Relaxed structures: Si0.09375Ge0.90625/Si0.59375Ge0.28125Sn0.125 on Si0.75Ge0.25(110)

Each layer is strained to the substrate's lattice, and an alloy is one quasirandom cell.

Bulk Si0.59375Ge0.28125Sn0.125, strained in its (110) plane (9 Ge, 19 Si and 4 Sn atoms), relaxed in r2SCAN+rVV10:
32
Lattice="7.7584 0 0 0 10.972 0 0 0 8.0569" pbc="T T T"
Sn 1.919 9.685 0.896
Ge 3.989 0.18 1.004
Si 7.653 0.172 1.006
Sn 1.934 4.122 1.04
Si 5.839 4.089 0.992
Si 4.025 5.543 1.016
Si 7.627 5.521 0.991
Ge 5.853 9.614 1.042
Si 3.907 1.495 2.975
Si 5.842 2.806 3.022
Ge 7.607 6.704 3.037
Si 4.04 6.767 3.024
Si 5.831 8.235 3.045
Si 7.717 1.369 3.059
Si 1.908 2.683 3.126
Sn 1.942 8.13 3.088
Sn 3.938 0.04 5.048
Si 5.846 4.039 5.046
Si 1.92 4.08 5.004
Ge 3.922 5.417 5.012
Si 7.726 5.392 5.038
Si 5.928 9.508 5
Si 7.681 0.033 5.051
Ge 1.817 9.602 5.157
Si 7.665 1.373 7.025
Ge 1.908 2.692 6.95
Ge 3.9 6.832 7.032
Ge 7.739 6.771 7.023
Si 1.912 8.13 6.982
Ge 5.848 8.268 7.024
Si 3.95 1.495 7.105
Si 5.836 2.82 7.05

A superlattice of the two layers (76 Ge, 44 Si and 8 Sn atoms), relaxed in r2SCAN:
128
Lattice="7.7584 0 0 0 10.972 0 0 0 32.2337" pbc="T T T"
Ge 3.872 0.023 0.971
Si 0.001 0.05 0.958
Ge 1.922 4.085 0.996
Ge 5.833 4.09 0.953
Ge 0.001 5.504 0.999
Ge 3.874 5.49 0.951
Ge 1.899 9.593 0.973
Ge 5.853 9.614 0.95
Si -0.001 1.331 2.946
Ge 3.877 1.336 3.007
Ge 1.912 2.72 3.003
Ge 5.843 2.723 2.969
Ge 3.875 6.838 2.976
Ge 0.001 6.858 3.003
Ge 1.942 8.262 2.997
Ge 5.814 8.261 2.981
Ge 0.001 0.045 4.975
Ge 3.876 0.022 5.034
Ge 1.929 4.061 5.038
Ge 5.826 4.084 4.989
Ge 0.002 5.497 5.012
Ge 3.873 5.487 5.004
Ge 1.935 9.592 5.011
Ge 5.822 9.597 5.011
Ge 0.021 1.354 7.05
Ge 3.854 1.388 7.036
Si 1.929 2.75 7.031
Ge 5.825 2.76 7.025
Ge 3.882 6.843 7.034
Ge 7.754 6.834 7.034
Ge 1.929 8.248 7.023
Ge 5.827 8.257 7.035
Ge 3.876 0.025 9.042
Ge 1.934 4.069 9.014
Ge 1.908 9.62 9.02
Si 0.003 0.042 9.066
Ge 5.823 4.087 9.055
Ge 0.004 5.492 9.052
Ge 3.874 5.486 9.056
Ge 5.849 9.619 9.052
Si 0.009 1.327 11.047
Ge 1.906 2.74 11.049
Ge 1.936 8.265 11.02
Ge 3.87 1.352 11.067
Ge 5.852 2.712 11.062
Ge 0.013 6.839 11.07
Ge 3.866 6.843 11.074
Ge 5.823 8.238 11.063
Ge 1.934 9.573 13.045
Ge 3.883 0.006 13.081
Ge 7.756 0.039 13.079
Ge 1.928 4.069 13.093
Ge 5.831 4.102 13.055
Ge 3.882 5.489 13.103
Ge 7.757 5.508 13.101
Ge 5.827 9.59 13.079
Si 1.939 2.693 15.035
Ge 1.944 8.164 15.005
Ge 3.904 1.398 15.064
Ge 7.728 1.389 15.133
Ge 5.815 2.843 15.118
Ge 7.71 6.836 15.14
Ge 5.82 8.314 15.141
Ge 3.934 6.819 15.16
Sn 1.921 9.696 17.047
Ge 3.989 0.177 17.149
Sn 1.945 4.11 17.146
Si 7.629 5.515 17.121
Si 7.653 0.162 17.198
Si 5.828 4.095 17.169
Si 4.025 5.545 17.197
Ge 5.847 9.621 17.222
Si 3.908 1.516 19.103
Si 7.72 1.376 19.225
Si 5.849 2.812 19.187
Ge 7.607 6.682 19.18
Si 4.042 6.77 19.194
Sn 1.936 8.117 19.228
Si 5.839 8.226 19.205
Si 1.905 2.697 19.259
Si 1.92 4.081 21.147
Si 5.934 9.511 21.148
Sn 3.939 0.041 21.168
Si 7.683 0.037 21.205
Si 5.846 4.04 21.208
Ge 3.922 5.415 21.169
Si 7.727 5.389 21.188
Ge 1.816 9.603 21.297
Ge 1.912 2.69 23.094
Si 1.914 8.141 23.136
Si 7.67 1.372 23.174
Si 3.95 1.485 23.238
Si 5.836 2.812 23.201
Ge 3.897 6.838 23.177
Ge 7.744 6.777 23.162
Ge 5.849 8.27 23.167
Sn 1.915 9.671 25.135
Ge 3.985 0.173 25.198
Si 7.654 0.17 25.205
Sn 1.935 4.123 25.246
Si 5.839 4.095 25.187
Si 4.025 5.546 25.206
Si 7.629 5.524 25.182
Ge 5.853 9.616 25.236
Si 7.713 1.378 27.242
Si 3.916 1.5 27.161
Si 5.843 2.82 27.213
Ge 7.601 6.701 27.23
Si 4.05 6.763 27.211
Si 5.831 8.243 27.236
Si 1.911 2.675 27.329
Sn 1.946 8.116 27.343
Si 7.686 0.042 29.22
Sn 3.941 0.058 29.24
Si 1.921 4.076 29.204
Ge 3.915 5.414 29.189
Si 7.731 5.38 29.22
Si 5.93 9.512 29.191
Si 5.842 4.021 29.257
Ge 1.82 9.632 29.39
Si 7.713 1.341 31.207
Ge 1.902 2.746 31.202
Si 5.84 2.738 31.228
Ge 0.031 6.78 31.175
Ge 3.85 6.867 31.169
Ge 5.856 8.216 31.179
Si 3.903 1.475 31.329
Si 1.902 8.221 31.266
